Relaxed structures: Pm-3m TiRu(100) on Pbcn Mo2C(111)

10 cells of TiRu(100) on 2 of Mo2C(111), with [012] along [10-1]; the film is strained by +4.8% and −0.2% in the plane and −0.5% along its normal. The learned potential PET-MAD placed the film on the substrate, for up to three pairs of terminations. DFT then relaxed up to 6 Å on each side of the interface, with the rest of the substrate held and the rest of the film rigid, and the same atoms of each slab alone.

The interface (32 C, 64 Mo, 40 Ru and 40 Ti atoms), relaxed in r2SCAN+rVV10:
176
Lattice="7.0287 0 0 0.6869 13.9699 0 0 0 35.84" pbc="T T F"
C 0.022 0.194 6.578
Mo 6.858 2.314 6.568
C 3.88 7.178 6.578
Mo 3.688 9.299 6.568
Mo 2.11 0.304 6.743
C 5.54 3.854 6.709
Mo 5.968 7.289 6.743
C 2.369 10.839 6.709
Mo 5.05 0.101 7.178
Mo 1.879 7.086 7.178
C 3.545 1.608 7.322
Mo 4.08 5.192 7.344
C 7.402 8.593 7.322
Mo 0.909 12.177 7.344
C 1.997 5.015 7.388
C 5.855 12 7.388
Mo 6.957 5.028 7.718
Mo 3.786 12.013 7.718
Mo 2.075 2.986 7.911
Mo 5.933 9.971 7.911
Mo 4.972 2.689 8.42
Mo 1.802 9.674 8.42
Mo 0.218 0.824 8.741
Mo 4.076 7.809 8.741
Mo 3.099 0.556 9.258
Mo 6.957 7.541 9.258
Mo 2.129 5.606 9.534
Mo 5.987 12.591 9.534
C 1.654 2.014 9.713
C 7.08 5.465 9.732
C 5.512 8.999 9.713
C 3.909 12.45 9.732
Mo 4.988 5.305 9.919
Mo 1.818 12.29 9.919
Mo 0.214 3.433 10.3
Mo 4.072 10.418 10.3
C 5.165 3.28 10.47
C 3.583 6.79 10.501
C 1.994 10.264 10.47
C 7.441 13.775 10.501
Mo 3.092 3.183 10.715
Mo 6.95 10.167 10.715
Mo 5.301 1.25 10.991
Mo 2.13 8.235 10.991
Mo 1.189 0.937 11.479
Mo 5.046 7.922 11.479
Mo 7.214 6.069 11.74
Mo 4.043 13.053 11.74
Mo 3.096 5.773 12.279
Mo 6.97 12.741 12.277
Mo 5.307 3.843 12.49
Mo 2.129 10.807 12.501
C 4.812 0.184 12.745
C 3.221 3.712 12.748
C 7.072 10.671 12.743
C 1.642 7.191 12.779
Mo 1.12 3.58 12.94
Mo 4.993 10.53 12.955
Mo 3.384 1.688 13.252
Mo 7.238 8.662 13.291
C 1.308 1.551 13.48
C 6.74 5.051 13.528
C 5.147 8.509 13.535
C 3.566 12.005 13.489
Mo 6.249 1.377 13.691
Mo 3.054 8.386 13.806
Mo 2.108 13.446 13.943
Mo 5.263 6.435 14.023
Mo 1.191 6.17 14.601
Mo 4.979 13.155 14.555
Mo 3.245 4.339 14.775
Mo 7.2 11.277 14.775
Mo 3.099 11.001 15.236
Mo 6.361 4.038 15.336
Mo 1.445 2.089 15.485
C 6.359 1.986 15.637
Mo 5.465 9.001 15.556
C 1.676 12.483 15.713
C 4.739 5.383 15.772
C 3.283 8.92 15.784
Mo 4.291 1.786 15.877
Mo 1.178 8.752 16.181
Mo 7.196 13.899 16.176
Mo 3.402 6.918 16.464
C 2.811 3.132 16.577
C 5.068 13.876 16.634
C 1.292 6.755 16.704
C 6.792 10.246 16.688
Mo 6.211 6.501 16.796
Mo 2.964 13.79 16.803
Mo 5.445 11.864 16.902
Mo 1.453 4.652 17.029
Mo 4.43 4.02 17.332
Mo 1.397 11.335 17.378
Mo 3.855 9.833 17.545
Mo 6.655 2.153 17.675
Ti 2.157 2.465 18.642
Ti 4.604 0.723 18.652
Ti 0.901 6.844 18.842
Ti 5.05 7.934 18.891
Ti 0.999 13.58 18.936
Ti 6.491 4.27 18.959
Ti 6.411 10.583 19.001
Ti 3.649 12.082 19.024
Ti 3.548 5.441 19.099
Ti 2.131 9.334 19.127
Ru 2.529 0.309 20.3
Ru 6.895 1.739 20.35
Ru 4.19 3.167 20.298
Ru 1.465 4.594 20.385
Ru 5.911 12.836 20.355
Ru 5.714 6.018 20.48
Ru 2.917 7.347 20.532
Ru 7.145 8.696 20.517
Ru 4.378 10.063 20.495
Ru 1.607 11.493 20.461
Ti 4.733 1.04 21.821
Ti 2.009 2.425 21.844
Ti 6.29 3.781 21.929
Ti 3.542 5.171 22.003
Ti 0.792 6.601 21.988
Ti 5.054 8.018 22.01
Ti 2.302 9.441 22.047
Ti 6.567 10.831 22.003
Ti 3.83 12.227 21.986
Ti 1.109 13.643 21.953
Ru 2.574 0.345 23.387
Ru 6.868 1.735 23.409
Ru 4.139 3.107 23.395
Ru 1.389 4.505 23.412
Ru 5.674 5.906 23.44
Ru 1.709 11.527 23.444
Ru 5.997 12.922 23.402
Ru 2.922 7.312 23.461
Ru 7.195 8.718 23.463
Ru 4.453 10.124 23.46
Ti 4.723 1.032 24.997
Ti 1.98 2.429 24.997
Ti 6.266 3.826 24.997
Ti 3.523 5.223 24.997
Ti 0.78 6.62 24.997
Ti 5.066 8.017 24.997
Ti 2.323 9.414 24.997
Ti 6.609 10.811 24.997
Ti 3.866 12.208 24.997
Ti 1.124 13.605 24.997
Ru 2.585 0.335 26.441
Ru 6.871 1.732 26.441
Ru 4.128 3.129 26.441
Ru 1.386 4.526 26.441
Ru 5.672 5.923 26.441
Ru 2.929 7.32 26.441
Ru 7.215 8.717 26.441
Ru 4.472 10.114 26.441
Ru 1.729 11.511 26.441
Ru 6.015 12.908 26.441
Ti 4.727 1.029 28.092
Ti 1.984 2.426 28.092
Ti 6.27 3.823 28.092
Ti 3.527 5.22 28.092
Ti 0.785 6.617 28.092
Ti 5.07 8.014 28.092
Ti 2.328 9.411 28.092
Ti 6.614 10.808 28.092
Ti 3.871 12.205 28.092
Ti 1.128 13.602 28.092
Ru 2.585 0.332 29.285
Ru 6.871 1.729 29.285
Ru 4.128 3.126 29.285
Ru 1.386 4.523 29.285
Ru 5.672 5.92 29.285
Ru 2.929 7.317 29.285
Ru 7.215 8.714 29.285
Ru 4.472 10.111 29.285
Ru 1.729 11.508 29.285
Ru 6.015 12.905 29.285

The strained slab of Pm-3m TiRu(100) alone (40 Ru and 40 Ti atoms), relaxed in r2SCAN+rVV10:
80
Lattice="7.0287 0 0 0.6869 13.9699 0 0 0 24" pbc="T T F"
Ti 4.691 1.016 6.874
Ti 1.949 2.413 6.874
Ti 6.235 3.81 6.874
Ti 3.492 5.207 6.874
Ti 0.749 6.604 6.874
Ti 5.035 8.001 6.874
Ti 2.292 9.398 6.874
Ti 6.578 10.795 6.874
Ti 3.835 12.192 6.874
Ti 1.093 13.589 6.874
Ru 2.547 0.32 8.206
Ru 6.833 1.717 8.206
Ru 4.09 3.113 8.206
Ru 1.348 4.511 8.206
Ru 5.634 5.907 8.206
Ru 2.891 7.305 8.206
Ru 7.177 8.702 8.206
Ru 4.434 10.098 8.206
Ru 1.691 11.495 8.206
Ru 5.977 12.892 8.206
Ti 4.69 1.018 9.835
Ti 1.948 2.415 9.835
Ti 6.234 3.812 9.835
Ti 3.491 5.209 9.835
Ti 0.748 6.606 9.835
Ti 5.034 8.003 9.835
Ti 2.291 9.4 9.835
Ti 6.577 10.797 9.835
Ti 3.834 12.194 9.835
Ti 1.091 13.591 9.835
Ru 2.547 0.32 11.262
Ru 6.833 1.717 11.262
Ru 4.09 3.114 11.262
Ru 1.347 4.511 11.262
Ru 5.633 5.908 11.262
Ru 2.89 7.305 11.262
Ru 7.176 8.701 11.262
Ru 4.433 10.098 11.262
Ru 1.691 11.495 11.262
Ru 5.976 12.893 11.262
Ti 4.688 1.018 12.846
Ti 1.945 2.415 12.846
Ti 6.231 3.812 12.846
Ti 3.488 5.209 12.846
Ti 0.745 6.606 12.846
Ti 5.031 8.003 12.846
Ti 2.288 9.4 12.846
Ti 6.574 10.797 12.846
Ti 3.832 12.194 12.846
Ti 1.089 13.591 12.846
Ru 2.55 0.321 14.29
Ru 6.837 1.718 14.29
Ru 4.094 3.115 14.29
Ru 1.351 4.512 14.29
Ru 5.637 5.909 14.29
Ru 2.894 7.306 14.29
Ru 7.18 8.703 14.29
Ru 4.437 10.1 14.29
Ru 1.694 11.497 14.29
Ru 5.98 12.894 14.29
Ti 4.692 1.015 15.941
Ti 1.949 2.412 15.941
Ti 6.235 3.809 15.941
Ti 3.493 5.206 15.941
Ti 0.75 6.603 15.941
Ti 5.036 8 15.941
Ti 2.293 9.397 15.941
Ti 6.579 10.794 15.941
Ti 3.836 12.191 15.941
Ti 1.093 13.588 15.941
Ru 2.55 0.319 17.135
Ru 6.836 1.716 17.135
Ru 4.094 3.113 17.135
Ru 1.351 4.51 17.135
Ru 5.637 5.907 17.135
Ru 2.894 7.304 17.135
Ru 7.18 8.7 17.135
Ru 4.437 10.098 17.135
Ru 1.694 11.494 17.135
Ru 5.98 12.892 17.135

The interface (32 C, 64 Mo, 40 Ru and 40 Ti atoms), relaxed in r2SCAN+rVV10:
176
Lattice="7.0287 0 0 0.6869 13.9699 0 0 0 35.84" pbc="T T F"
C 0.022 0.194 6.579
Mo 6.858 2.314 6.569
C 3.88 7.178 6.579
Mo 3.688 9.299 6.569
Mo 2.11 0.304 6.744
C 5.54 3.854 6.711
Mo 5.968 7.289 6.744
C 2.369 10.839 6.711
Mo 5.05 0.101 7.179
Mo 1.879 7.086 7.179
C 3.545 1.608 7.323
Mo 4.08 5.192 7.346
C 7.402 8.593 7.323
Mo 0.909 12.177 7.346
C 1.997 5.015 7.39
C 5.855 12 7.39
Mo 6.957 5.028 7.72
Mo 3.786 12.013 7.72
Mo 2.075 2.986 7.913
Mo 5.933 9.971 7.913
Mo 4.972 2.689 8.422
Mo 1.802 9.674 8.422
Mo 0.218 0.824 8.743
Mo 4.076 7.809 8.743
Mo 3.099 0.556 9.259
Mo 6.957 7.541 9.259
Mo 2.129 5.606 9.535
Mo 5.987 12.591 9.535
C 1.654 2.014 9.715
C 7.08 5.465 9.733
C 5.512 8.999 9.715
C 3.909 12.45 9.733
Mo 4.988 5.305 9.921
Mo 1.818 12.29 9.921
Mo 0.214 3.433 10.302
Mo 4.072 10.418 10.302
C 5.165 3.28 10.472
C 3.583 6.79 10.502
C 1.994 10.264 10.472
C 7.441 13.775 10.502
Mo 3.092 3.183 10.717
Mo 6.95 10.167 10.717
Mo 5.301 1.25 10.993
Mo 2.13 8.235 10.993
Mo 1.189 0.937 11.48
Mo 5.046 7.922 11.48
Mo 7.214 6.069 11.742
Mo 4.043 13.053 11.742
Mo 3.094 5.771 12.289
Mo 6.964 12.735 12.274
Mo 5.299 3.854 12.497
Mo 2.126 10.818 12.489
C 4.808 0.196 12.734
C 3.22 3.719 12.748
C 7.078 10.674 12.748
C 1.642 7.201 12.778
Mo 4.993 10.519 12.949
Mo 1.127 3.582 12.962
Mo 3.382 1.684 13.229
Mo 7.255 8.669 13.313
C 1.305 1.552 13.49
C 6.732 5.053 13.536
C 3.574 12.014 13.476
C 5.173 8.499 13.558
Mo 6.246 1.374 13.703
Mo 3.076 8.377 13.82
Mo 5.236 6.421 14.043
Mo 2.114 13.451 13.974
Mo 5.025 13.128 14.475
Mo 1.175 6.158 14.576
Mo 3.285 4.317 14.783
Mo 7.227 11.228 14.789
Mo 3.124 10.96 15.201
Mo 6.316 4.021 15.313
Mo 1.437 2.079 15.508
Mo 5.451 8.987 15.592
C 6.365 1.953 15.683
C 1.693 12.442 15.709
Mo 4.278 1.782 15.824
C 4.797 5.372 15.834
C 3.286 8.892 15.801
Mo 1.165 8.756 16.18
Mo 7.203 13.864 16.159
Mo 3.394 6.864 16.379
C 5.083 13.88 16.603
C 2.765 3.056 16.673
C 6.785 10.249 16.745
C 1.292 6.777 16.754
Mo 3.014 13.712 16.805
Mo 6.214 6.542 16.861
Mo 5.381 11.84 16.887
Mo 1.459 4.697 17.028
Mo 4.346 4.024 17.374
Mo 1.353 11.45 17.44
Mo 3.77 9.904 17.542
Mo 6.565 2.184 17.691
Ru 4.537 0.718 18.565
Ru 1.98 2.364 18.602
Ru 6.475 4.322 18.837
Ru 4.957 8.022 18.804
Ru 1.107 13.76 18.822
Ru 0.881 6.818 18.873
Ru 6.321 10.645 18.949
Ru 3.639 12.123 18.93
Ru 3.553 5.616 18.972
Ru 2.03 9.417 19.1
Ti 4.184 3.155 20.148
Ti 2.535 0.383 20.203
Ti 1.502 4.616 20.224
Ti 5.932 12.884 20.197
Ti 6.844 1.783 20.334
Ti 5.701 6.074 20.307
Ti 2.871 7.418 20.41
Ti 7.065 8.746 20.385
Ti 4.309 10.115 20.435
Ti 1.556 11.57 20.365
Ru 4.683 1.081 21.76
Ru 1.988 2.489 21.756
Ru 6.265 3.905 21.791
Ru 1.064 13.675 21.834
Ru 3.521 5.274 21.858
Ru 0.758 6.677 21.882
Ru 5.011 8.079 21.893
Ru 2.238 9.475 21.939
Ru 6.512 10.862 21.885
Ru 3.801 12.276 21.854
Ti 2.543 0.405 23.297
Ti 6.832 1.798 23.31
Ti 4.103 3.179 23.27
Ti 1.365 4.567 23.301
Ti 5.636 5.955 23.336
Ti 1.67 11.594 23.344
Ti 5.958 12.982 23.303
Ti 2.88 7.363 23.375
Ti 7.163 8.773 23.367
Ti 4.411 10.188 23.377
Ru 4.686 1.09 24.859
Ru 1.944 2.487 24.859
Ru 6.229 3.884 24.859
Ru 3.487 5.281 24.859
Ru 0.744 6.678 24.859
Ru 5.03 8.075 24.859
Ru 2.287 9.472 24.859
Ru 6.573 10.869 24.859
Ru 3.83 12.266 24.859
Ru 1.087 13.663 24.859
Ti 2.545 0.395 26.339
Ti 6.831 1.792 26.339
Ti 4.088 3.189 26.339
Ti 1.345 4.586 26.339
Ti 5.631 5.983 26.339
Ti 2.888 7.38 26.339
Ti 7.174 8.777 26.339
Ti 4.432 10.174 26.339
Ti 1.689 11.571 26.339
Ti 5.975 12.968 26.339
Ru 4.687 1.086 27.939
Ru 1.944 2.483 27.939
Ru 6.23 3.88 27.939
Ru 3.487 5.277 27.939
Ru 0.745 6.674 27.939
Ru 5.03 8.071 27.939
Ru 2.288 9.468 27.939
Ru 6.574 10.865 27.939
Ru 3.831 12.262 27.939
Ru 1.088 13.659 27.939
Ti 2.55 0.396 29.272
Ti 6.836 1.793 29.272
Ti 4.093 3.19 29.272
Ti 1.35 4.587 29.272
Ti 5.636 5.984 29.272
Ti 2.893 7.381 29.272
Ti 7.179 8.778 29.272
Ti 4.436 10.175 29.272
Ti 1.694 11.572 29.272
Ti 5.979 12.969 29.272

The strained slab of Pm-3m TiRu(100) alone (40 Ru and 40 Ti atoms), relaxed in r2SCAN+rVV10:
80
Lattice="7.0287 0 0 0.6869 13.9699 0 0 0 24" pbc="T T F"
Ru 4.707 1.013 6.889
Ru 1.964 2.41 6.889
Ru 6.25 3.807 6.889
Ru 3.507 5.204 6.889
Ru 0.764 6.601 6.889
Ru 5.05 7.998 6.889
Ru 2.307 9.395 6.889
Ru 6.593 10.792 6.889
Ru 3.851 12.189 6.889
Ru 1.108 13.586 6.889
Ti 2.563 0.314 8.096
Ti 6.849 1.712 8.095
Ti 4.106 3.108 8.096
Ti 1.364 4.505 8.096
Ti 5.65 5.902 8.096
Ti 2.907 7.299 8.096
Ti 7.193 8.697 8.096
Ti 4.45 10.093 8.096
Ti 1.707 11.49 8.095
Ti 5.993 12.888 8.096
Ru 4.706 1.013 9.741
Ru 1.963 2.41 9.741
Ru 6.249 3.807 9.741
Ru 3.507 5.204 9.741
Ru 0.764 6.601 9.741
Ru 5.05 7.998 9.741
Ru 2.307 9.395 9.741
Ru 6.593 10.792 9.741
Ru 3.85 12.189 9.741
Ru 1.107 13.586 9.741
Ti 2.563 0.315 11.15
Ti 6.849 1.712 11.15
Ti 4.106 3.109 11.15
Ti 1.363 4.505 11.15
Ti 5.649 5.903 11.15
Ti 2.906 7.3 11.15
Ti 7.192 8.697 11.15
Ti 4.449 10.093 11.15
Ti 1.707 11.491 11.15
Ti 5.993 12.887 11.15
Ru 4.706 1.013 12.722
Ru 1.963 2.41 12.722
Ru 6.249 3.807 12.722
Ru 3.506 5.204 12.722
Ru 0.763 6.601 12.722
Ru 5.049 7.998 12.722
Ru 2.307 9.395 12.722
Ru 6.593 10.792 12.722
Ru 3.85 12.189 12.722
Ru 1.107 13.586 12.722
Ti 2.565 0.318 14.202
Ti 6.851 1.714 14.202
Ti 4.108 3.111 14.202
Ti 1.365 4.508 14.202
Ti 5.651 5.905 14.202
Ti 2.908 7.303 14.202
Ti 7.194 8.7 14.202
Ti 4.451 10.097 14.202
Ti 1.709 11.493 14.202
Ti 5.994 12.89 14.202
Ru 4.707 1.008 15.802
Ru 1.964 2.405 15.802
Ru 6.25 3.803 15.802
Ru 3.507 5.199 15.802
Ru 0.764 6.596 15.802
Ru 5.05 7.993 15.802
Ru 2.307 9.39 15.802
Ru 6.593 10.787 15.802
Ru 3.851 12.184 15.802
Ru 1.108 13.582 15.802
Ti 2.569 0.319 17.135
Ti 6.855 1.716 17.135
Ti 4.112 3.113 17.135
Ti 1.37 4.51 17.135
Ti 5.656 5.907 17.135
Ti 2.913 7.304 17.135
Ti 7.199 8.701 17.135
Ti 4.456 10.098 17.135
Ti 1.713 11.495 17.135
Ti 5.999 12.892 17.135

The interface (32 C, 64 Mo, 40 Ru and 40 Ti atoms), relaxed in r2SCAN+rVV10:
176
Lattice="7.0287 0 0 0.6869 13.9699 0 0 0 38.4" pbc="T T F"
Mo 1.798 4.07 7.699
Mo 5.656 11.055 7.699
Mo 3.946 2.787 7.984
Mo 0.775 9.771 7.984
Mo 6.997 2.372 8.453
Mo 3.826 9.357 8.453
C 0.052 0.264 8.581
C 5.523 3.855 8.597
C 3.91 7.248 8.581
C 2.352 10.84 8.597
Mo 2.095 0.374 8.744
Mo 5.953 7.359 8.744
Mo 5.077 0.156 9.119
Mo 1.906 7.141 9.119
Mo 4.085 5.262 9.272
Mo 0.914 12.247 9.272
C 1.955 5.098 9.439
C 5.812 12.083 9.439
C 3.582 1.587 9.54
C 7.439 8.572 9.54
Mo 6.87 5.016 9.704
Mo 3.7 12.001 9.704
Mo 2.105 3.032 10.046
Mo 5.963 10.017 10.046
Mo 5.071 2.724 10.524
Mo 1.901 9.709 10.524
Mo 0.206 0.863 10.778
Mo 4.064 7.848 10.778
Mo 3.1 0.551 11.315
Mo 6.958 7.536 11.315
Mo 2.132 5.628 11.518
Mo 5.99 12.613 11.518
C 1.637 1.989 11.812
C 7.083 5.464 11.756
C 5.495 8.974 11.812
C 3.912 12.449 11.756
Mo 4.997 5.326 11.948
Mo 1.826 12.311 11.948
Mo 0.208 3.455 12.348
Mo 4.066 10.44 12.348
C 5.16 3.302 12.542
C 3.581 6.793 12.531
C 1.99 10.287 12.542
C 7.438 13.778 12.531
Mo 3.09 3.176 12.781
Mo 6.948 10.161 12.781
Mo 5.285 1.235 13.013
Mo 2.114 8.22 13.013
Mo 1.189 0.937 13.528
Mo 5.046 7.922 13.528
Mo 7.222 6.064 13.799
Mo 4.038 13.069 13.782
Mo 3.124 5.752 14.28
Mo 6.963 12.754 14.294
Mo 5.342 3.819 14.568
Mo 2.122 10.816 14.551
C 4.831 0.225 14.787
C 3.238 3.694 14.811
C 1.684 7.197 14.772
C 7.064 10.684 14.789
Mo 1.14 3.541 15.027
Mo 4.982 10.553 14.983
Mo 3.374 1.665 15.338
Mo 7.263 8.669 15.318
C 5.169 8.504 15.525
C 3.535 12.02 15.532
C 1.288 1.531 15.634
C 6.767 4.993 15.604
Mo 3.089 8.415 15.802
Mo 6.219 1.41 15.88
Mo 5.322 6.439 16.053
Mo 2.029 13.41 16.054
Mo 1.234 6.169 16.52
Mo 5.036 13.095 16.519
Mo 3.525 4.337 16.795
Mo 7.203 11.233 16.83
Mo 3.068 10.978 17.312
Mo 6.362 4.034 17.449
Mo 5.367 9.038 17.515
Mo 1.389 2.021 17.676
C 3.31 9.028 17.916
C 1.573 12.321 17.886
Mo 4.262 1.667 17.954
C 6.337 1.972 18.034
C 4.901 5.418 17.988
Mo 1.236 8.842 18.078
Mo 3.525 7.009 18.217
Mo 7.203 13.833 18.355
C 3.022 3.171 18.459
C 1.476 6.805 18.47
Mo 3.103 13.519 18.581
C 5.168 13.605 18.555
Mo 6.443 6.645 18.687
C 6.805 10.14 18.654
Mo 1.749 4.72 18.775
Mo 5.258 11.448 18.787
Ti 0.932 11.445 19.828
Ti 3.35 9.858 20.072
Ti 5.885 1.924 20.259
Ti 6.131 8.882 20.291
Ti 4.456 5.72 20.361
Ti 2.951 2.957 20.476
Ti 7.138 4.475 20.52
Ti 1.697 7.171 20.494
Ti 1.388 0.407 20.602
Ti 4.996 13.223 20.587
Ru 6.605 6.621 21.845
Ru 3.923 7.963 21.765
Ru 1.231 9.402 21.751
Ru 5.478 10.86 21.788
Ru 2.772 12.222 21.776
Ru 0.804 2.444 21.949
Ru 5.094 3.801 21.908
Ru 2.344 5.156 21.879
Ru 7.068 13.669 21.856
Ru 3.607 1.09 21.994
Ti 0.617 11.488 23.248
Ti 6.086 8.741 23.342
Ti 3.362 10.106 23.278
Ti 5.738 1.715 23.428
Ti 4.513 5.943 23.395
Ti 1.786 7.343 23.408
Ti 4.894 12.849 23.441
Ti 1.453 0.289 23.47
Ti 2.98 3.137 23.466
Ti 0.233 4.56 23.461
Ru 3.941 8.024 24.833
Ru 1.197 9.417 24.822
Ru 5.491 10.799 24.842
Ru 2.745 12.18 24.842
Ru 3.595 1.018 24.902
Ru 0.848 2.426 24.897
Ru 5.129 3.834 24.888
Ru 2.389 5.234 24.877
Ru 6.674 6.633 24.862
Ru 7.03 13.583 24.862
Ti 1.452 0.328 26.432
Ti 5.738 1.725 26.432
Ti 2.995 3.122 26.432
Ti 0.252 4.519 26.432
Ti 4.538 5.916 26.432
Ti 1.795 7.313 26.432
Ti 6.081 8.71 26.432
Ti 3.338 10.107 26.432
Ti 0.596 11.504 26.432
Ti 4.881 12.901 26.432
Ru 3.6 1.028 27.876
Ru 0.858 2.425 27.876
Ru 5.144 3.822 27.876
Ru 2.401 5.219 27.876
Ru 6.687 6.616 27.876
Ru 3.944 8.013 27.876
Ru 1.201 9.41 27.876
Ru 5.487 10.807 27.876
Ru 2.744 12.204 27.876
Ru 7.03 13.601 27.876
Ti 1.456 0.326 29.527
Ti 5.742 1.722 29.527
Ti 2.999 3.119 29.527
Ti 0.257 4.516 29.527
Ti 4.543 5.913 29.527
Ti 1.8 7.311 29.527
Ti 6.086 8.707 29.527
Ti 3.343 10.104 29.527
Ti 0.6 11.501 29.527
Ti 4.886 12.898 29.527
Ru 3.6 1.026 30.721
Ru 0.858 2.423 30.721
Ru 5.144 3.82 30.721
Ru 2.401 5.217 30.721
Ru 6.687 6.614 30.721
Ru 3.944 8.011 30.721
Ru 1.201 9.408 30.721
Ru 5.487 10.805 30.721
Ru 2.744 12.202 30.721
Ru 7.03 13.599 30.721
